Relaxed structures from a DFT study of these cases:
- an inhibitor layer of butanal (bound by butanal → C4H7O* + ½ H2) on bare Pt(111)
- a full inhibitor layer of butanal (bound by butanal → C4H7O* + ½ H2) on bare Pt(111)

They can include metastable forms and reference structures, such as a clean host or a free molecule. Learned potentials proposed many of the starting structures, and made any amorphous part.

A slab (C32H56O8Pt100), relaxed in r2SCAN+rVV10 with the first 50 atoms held:
196
Lattice="13.878 0 0 -6.939 12.0187 0 0 0 27.5" pbc="T T F"
Pt 0 1.602 6
Pt 2.776 1.602 6
Pt 5.551 1.602 6
Pt 8.327 1.602 6
Pt 11.102 1.602 6
Pt -1.388 4.006 6
Pt 1.388 4.006 6
Pt 4.163 4.006 6
Pt 6.939 4.006 6
Pt 9.715 4.006 6
Pt -2.776 6.41 6
Pt 0 6.41 6
Pt 2.776 6.41 6
Pt 5.551 6.41 6
Pt 8.327 6.41 6
Pt -4.163 8.814 6
Pt -1.388 8.814 6
Pt 1.388 8.814 6
Pt 4.163 8.814 6
Pt 6.939 8.814 6
Pt -5.551 11.217 6
Pt -2.776 11.217 6
Pt 0 11.217 6
Pt 2.776 11.217 6
Pt 5.551 11.217 6
Pt 1.388 0.801 8.266
Pt 4.163 0.801 8.266
Pt 6.939 0.801 8.266
Pt 9.715 0.801 8.266
Pt 12.49 0.801 8.266
Pt 0 3.205 8.266
Pt 2.776 3.205 8.266
Pt 5.551 3.205 8.266
Pt 8.327 3.205 8.266
Pt 11.102 3.205 8.266
Pt -1.388 5.609 8.266
Pt 1.388 5.609 8.266
Pt 4.163 5.609 8.266
Pt 6.939 5.609 8.266
Pt 9.715 5.609 8.266
Pt -2.776 8.012 8.266
Pt 0 8.012 8.266
Pt 2.776 8.012 8.266
Pt 5.551 8.012 8.266
Pt 8.327 8.012 8.266
Pt -4.163 10.416 8.266
Pt -1.388 10.416 8.266
Pt 1.388 10.416 8.266
Pt 4.163 10.416 8.266
Pt 6.939 10.416 8.266
Pt 2.798 0.003 10.511
Pt 5.57 -0.001 10.547
Pt 8.37 0.012 10.5
Pt 11.145 0.008 10.528
Pt 1.427 2.425 10.512
Pt 4.234 2.4 10.533
Pt 6.98 2.399 10.516
Pt 12.505 2.374 10.511
Pt 0.043 4.793 10.516
Pt 2.795 4.8 10.531
Pt 5.596 4.823 10.524
Pt 8.389 4.781 10.529
Pt 11.114 4.765 10.495
Pt -4.146 7.229 10.497
Pt -1.345 7.203 10.481
Pt 1.446 7.23 10.532
Pt 4.217 7.192 10.547
Pt 6.954 7.196 10.526
Pt -2.742 9.618 10.52
Pt 2.795 9.6 10.533
Pt 5.585 9.604 10.488
Pt -6.873 11.993 10.543
Pt 9.74 2.383 10.649
Pt -5.492 9.617 10.583
Pt 0.036 9.58 10.555
Pt -1.308 4.016 12.747
Pt -2.68 6.369 12.691
Pt 0.117 11.22 12.739
Pt 0.074 1.601 12.757
Pt 2.853 1.664 12.751
Pt 4.227 4.038 12.776
Pt 7.011 4.059 12.769
Pt 0.078 6.411 12.754
Pt 2.841 6.426 12.788
Pt 8.381 6.409 12.753
Pt -1.269 8.839 12.8
Pt 4.247 8.822 12.799
Pt 7.008 8.817 12.782
Pt 2.867 11.205 12.773
Pt 5.63 11.173 12.789
Pt -2.666 11.276 12.799
Pt 8.464 1.647 12.875
Pt 5.643 1.656 12.932
Pt -4.073 8.749 12.906
Pt 11.228 1.569 13.002
Pt 1.462 4.017 12.999
Pt 9.797 4.046 13.05
Pt 5.61 6.427 13.036
Pt -5.453 11.228 12.953
Pt 1.492 8.818 13.053
C 6.33 1.575 14.746
C -3.332 8.564 14.702
C -4.769 11.428 14.768
O 7.561 1.529 14.916
C 11.706 1.491 14.911
O -2.107 8.655 14.864
C 1.427 3.794 14.974
C 10.167 4.319 14.972
C 5.726 6.427 15.02
C 1.459 8.761 15.033
O -3.551 11.323 14.956
H -0.188 5.189 15.131
H -0.026 10.298 15.126
O 12.83 1.757 15.277
H 4.335 4.833 15.258
O 11.309 4.354 15.368
O 2.034 2.898 15.503
H 8.345 5.256 15.534
H 10.329 0.073 15.617
H 0.571 0.495 15.566
H 3.7 6.428 15.556
O 6.66 6.927 15.592
O 1.971 7.846 15.626
H 9.737 1.699 15.665
C 0.641 4.828 15.748
H 8.729 8.902 15.735
H 4.833 0.619 15.844
H 4.679 2.343 15.816
H 1.323 5.683 15.848
C 4.567 5.786 15.754
H 9.321 7.291 15.81
C 0.761 9.896 15.772
C 10.622 1.098 15.884
C 5.419 1.542 15.936
H 8.414 3.555 15.885
C 9.005 4.478 15.933
C -4.227 8.335 15.884
H 1.51 10.696 15.863
C -5.699 11.721 15.906
H 7.53 10.842 16.029
H -0.571 3.538 16.944
H 2.575 0.966 16.986
H -0.42 8.592 16.991
C 0.134 4.356 17.104
C 0.195 9.484 17.132
C 1.933 0.11 17.2
C 4.8 5.605 17.247
H -1.361 5.908 17.222
C -3.567 8.633 17.225
H -3.09 9.616 17.168
H 6.892 0.806 17.313
C 11.038 1.215 17.345
C 6.149 1.608 17.271
H 6.713 2.544 17.32
H 10.069 5.709 17.33
C 9.474 4.792 17.352
H 5.613 4.889 17.4
H -2.759 7.917 17.401
H -0.492 10.279 17.444
H 11.519 2.186 17.499
H 3.186 4.182 17.496
H 11.797 0.461 17.57
H -4.357 11.324 17.553
H 0.961 3.959 17.696
H 10.158 4.009 17.687
H 5.135 6.552 17.68
C -0.548 5.507 17.832
H 2.732 5.85 17.841
H 0.284 1.305 17.922
C 3.537 5.117 17.94
H 7.624 5.718 17.995
H 0.157 6.319 18.031
H 1.898 8.425 17.961
H 9.328 0.118 18.103
H 9.11 1.863 18.089
C 1.23 9.244 18.223
H -5.377 9.318 18.202
C 0.918 0.486 18.269
C 9.839 1.069 18.269
C 8.319 4.945 18.328
H 4.431 2.285 18.413
H 7.756 4.014 18.43
H 8.84 7.609 18.448
C -4.575 8.593 18.363
H 1.842 10.133 18.392
H 4.685 0.541 18.46
C 5.196 1.506 18.452
H -6.671 11.66 18.516
H -0.969 5.183 18.786
H 3.707 4.945 19.005
H 1.413 0.806 19.188
H 0.741 8.997 19.168
H 10.133 1.112 19.32
H 8.681 5.218 19.322
H -4.1 8.826 19.318
H 5.733 1.61 19.397
